Relaxed crystal structures

Rb2KScCl6 (Fm-3m), relaxed in r2SCAN+rVV10:
{"group": "Fm-3m", "cell": {"a": 10.726}, "sites": [["Rb", "8c", 0.25, 0.25, 0.25], ["K", "4a", 0, 0, 0], ["Sc", "4b", 0.5, 0.5, 0.5], ["Cl", "24e", 0.2697, 0, 0]]}

Rb2NaScF6 (Fm-3m), relaxed in r2SCAN+rVV10:
{"group": "Fm-3m", "cell": {"a": 8.508}, "sites": [["Rb", "8c", 0.25, 0.25, 0.25], ["Na", "4a", 0, 0, 0], ["Sc", "4b", 0.5, 0.5, 0.5], ["F", "24e", 0.2635, 0, 0]]}

NaTl2ScF6 (Fm-3m), relaxed in r2SCAN+rVV10:
{"group": "Fm-3m", "cell": {"a": 8.51}, "sites": [["Tl", "8c", 0.25, 0.25, 0.25], ["Na", "4a", 0, 0, 0], ["Sc", "4b", 0.5, 0.5, 0.5], ["F", "24e", 0.2633, 0, 0]]}

Ba2ScTaO6 (Fm-3m), relaxed in r2SCAN+rVV10:
{"group": "Fm-3m", "cell": {"a": 8.212}, "sites": [["Ba", "8c", 0.25, 0.25, 0.25], ["Ta", "4a", 0, 0, 0], ["Sc", "4b", 0.5, 0.5, 0.5], ["O", "24e", 0.2429, 0, 0]]}

Ba2ScPaO6 (Fm-3m), relaxed in r2SCAN+rVV10:
{"group": "Fm-3m", "cell": {"a": 8.533}, "sites": [["Ba", "8c", 0.25, 0.25, 0.25], ["Pa", "4a", 0, 0, 0], ["Sc", "4b", 0.5, 0.5, 0.5], ["O", "24e", 0.2536, 0, 0]]}

Ra2ScPaO6 (Fm-3m), relaxed in r2SCAN+rVV10:
{"group": "Fm-3m", "cell": {"a": 8.609}, "sites": [["Ra", "8c", 0.25, 0.25, 0.25], ["Pa", "4a", 0, 0, 0], ["Sc", "4b", 0.5, 0.5, 0.5], ["O", "24e", 0.253, 0, 0]]}

Ac2ScAlO6 (Fm-3m), relaxed in r2SCAN+rVV10:
{"group": "Fm-3m", "cell": {"a": 7.922}, "sites": [["Ac", "8c", 0.25, 0.25, 0.25], ["Al", "4a", 0, 0, 0], ["Sc", "4b", 0.5, 0.5, 0.5], ["O", "24e", 0.24, 0, 0]]}

Sr2ScSbO6 (Fm-3m), relaxed in r2SCAN+rVV10:
{"group": "Fm-3m", "cell": {"a": 8.043}, "sites": [["Sr", "8c", 0.25, 0.25, 0.25], ["Sb", "4a", 0, 0, 0], ["Sc", "4b", 0.5, 0.5, 0.5], ["O", "24e", 0.2441, 0, 0]]}

Ca2ScSbO6 (Fm-3m), relaxed in r2SCAN+rVV10:
{"group": "Fm-3m", "cell": {"a": 7.949}, "sites": [["Ca", "8c", 0.25, 0.25, 0.25], ["Sb", "4a", 0, 0, 0], ["Sc", "4b", 0.5, 0.5, 0.5], ["O", "24e", 0.2446, 0, 0]]}
